Relaxed structures: R-3m Bi4Te3(10-14) on Fm-3m BaF2(111)

1 cell of Bi4Te3(10-14) on 4 of BaF2(111), with [1-210] along [10-1]; the film is strained by −0.3% and −2.3% in the plane and +0.6% along its normal. The learned potential PET-MAD placed the film on the substrate, for up to three pairs of terminations. DFT then relaxed up to 6 Å on each side of the interface, with the rest of the substrate held and the rest of the film rigid, and the same atoms of each slab alone.

The interface (24 Ba, 28 Bi, 48 F and 21 Te atoms), relaxed in r2SCAN+rVV10:
121
Lattice="4.3524 0 0 0 15.0771 0 0 0 60.48" pbc="T T F"
F 2.177 3.768 7.138
F 0.001 7.537 7.138
F 2.177 11.306 7.138
F 0.001 15.075 7.138
Ba 2.173 1.251 7.963
Ba 4.349 5.02 7.963
Ba 2.173 8.79 7.963
Ba 4.349 12.559 7.963
F 4.352 2.509 8.87
F 2.175 6.278 8.87
F 4.352 10.048 8.87
F 2.175 13.817 8.87
F 2.177 1.258 10.607
F 0.001 5.028 10.607
F 2.177 8.797 10.607
F 0.001 12.566 10.607
Ba 4.348 2.512 11.516
Ba 2.172 6.282 11.516
Ba 4.348 10.051 11.516
Ba 2.172 13.82 11.516
F 0 0 12.417
F 2.176 3.769 12.417
F 0 7.539 12.417
F 2.176 11.308 12.417
F 0 2.513 14.194
F 2.176 6.282 14.194
F 0 10.051 14.194
F 2.176 13.821 14.194
Ba 0 0 15.083
Ba 2.176 3.769 15.083
Ba 0 7.539 15.083
Ba 2.176 11.308 15.083
F 2.176 1.256 15.971
F 0 5.026 15.971
F 2.176 8.795 15.971
F 0 12.564 15.971
F 0 0 17.748
F 2.176 3.769 17.748
F 0 7.539 17.748
F 2.176 11.308 17.748
Ba 2.176 1.256 18.636
Ba 0 5.026 18.636
Ba 2.176 8.795 18.636
Ba 0 12.564 18.636
F 0 2.513 19.525
F 2.176 6.282 19.525
F 0 10.051 19.525
F 2.176 13.821 19.525
F 2.176 1.256 21.302
F 0 5.026 21.302
F 2.176 8.795 21.302
F 0 12.564 21.302
Ba 0.001 2.497 22.201
Ba 2.18 6.287 22.191
Ba 0.002 10.062 22.183
Ba 2.18 13.823 22.217
F 2.177 3.739 23.088
F 0.005 7.572 23.051
F 2.18 11.334 23.129
F 0.006 15.045 23.16
F 2.19 6.364 24.79
F 0.012 10.103 24.816
F 0.006 2.369 24.872
F 2.192 13.875 24.917
Ba 2.178 3.777 25.686
Ba 0.026 7.599 25.684
Ba 2.189 11.301 25.768
Ba 0.018 15.021 25.849
F 0.003 5.062 26.005
F 2.192 8.835 26.59
F 0.013 12.525 26.594
F 2.203 1.179 26.968
Bi 2.64 6.112 28.763
Te 0.042 3.661 28.933
Bi 2.307 1.56 29.502
Te 4.336 14.31 29.932
Bi 2.255 11.974 30.692
Te 0.024 9.891 31.173
Bi 2.262 6.913 31.585
Bi 0.06 4.897 32.255
Te 2.227 2.168 32.485
Bi 0.043 0.113 33.051
Te 2.195 12.8 33.586
Bi 0.034 10.464 34.23
Te 2.211 8.395 34.892
Bi 0.034 5.571 35.19
Bi 2.21 3.571 35.869
Te 0.034 0.751 36.168
Bi 2.213 13.76 36.82
Te 0.034 11.459 37.355
Bi 2.21 9.157 37.878
Te 0.034 7.088 38.54
Bi 2.21 4.263 38.838
Bi 0.034 2.264 39.517
Te 2.21 14.52 39.815
Bi 0.037 12.453 40.468
Te 2.21 10.151 41.003
Bi 0.034 7.85 41.526
Te 2.211 5.781 42.188
Bi 0.034 2.956 42.486
Bi 2.21 0.956 43.164
Te 0.034 13.213 43.463
Bi 2.213 11.145 44.116
Te 0.034 8.844 44.651
Bi 2.21 6.542 45.174
Te 0.034 4.473 45.836
Bi 2.21 1.649 46.133
Bi 0.034 14.726 46.812
Te 2.21 11.906 47.111
Bi 0.037 9.838 47.763
Te 2.211 7.485 48.333
Bi 0.03 5.15 48.843
Te 2.208 3.01 49.377
Bi 0.029 0.291 49.75
Bi 2.205 13.384 50.504
Te 0.024 10.377 50.826
Bi 2.19 8.314 51.304
Te 0.031 5.848 52.015
Bi 2.194 3.661 52.251
Te 0.02 1.433 53.34
Bi 2.19 14.417 53.334

The strained slab of R-3m Bi4Te3(10-14) alone (28 Bi and 21 Te atoms), relaxed in r2SCAN+rVV10:
49
Lattice="4.3524 0 0 0 15.0771 0 0 0 38.4" pbc="T T F"
Bi 2.266 6.005 6.845
Te 0.11 3.804 6.969
Bi 2.278 1.686 7.887
Te 0.125 14.446 8.188
Bi 2.287 12.12 8.97
Te 0.121 10.006 9.382
Bi 2.291 6.981 9.683
Bi 0.117 4.989 10.426
Te 2.293 2.268 10.76
Bi 0.119 0.146 11.302
Te 2.301 12.87 11.858
Bi 0.123 10.503 12.436
Te 2.3 8.434 13.098
Bi 0.123 5.609 13.396
Bi 2.3 3.609 14.075
Te 0.123 0.789 14.373
Bi 2.303 13.798 15.026
Te 0.123 11.497 15.561
Bi 2.3 9.195 16.084
Te 0.124 7.126 16.745
Bi 2.3 4.302 17.043
Bi 0.123 2.302 17.722
Te 2.299 14.559 18.021
Bi 0.127 12.491 18.674
Te 2.3 10.19 19.209
Bi 0.123 7.888 19.732
Te 2.3 5.819 20.393
Bi 0.123 2.994 20.691
Bi 2.3 0.994 21.37
Te 0.123 13.251 21.669
Bi 2.303 11.184 22.321
Te 0.123 8.882 22.856
Bi 2.3 6.58 23.38
Te 0.124 4.511 24.041
Bi 2.3 1.687 24.339
Bi 0.123 14.764 25.018
Te 2.299 11.944 25.317
Bi 0.127 9.876 25.969
Te 2.301 7.523 26.539
Bi 0.119 5.188 27.049
Te 2.298 3.048 27.582
Bi 0.119 0.329 27.956
Bi 2.295 13.422 28.709
Te 0.114 10.415 29.031
Bi 2.28 8.353 29.509
Te 0.12 5.886 30.221
Bi 2.284 3.699 30.456
Te 0.11 1.472 31.545
Bi 2.28 14.455 31.54
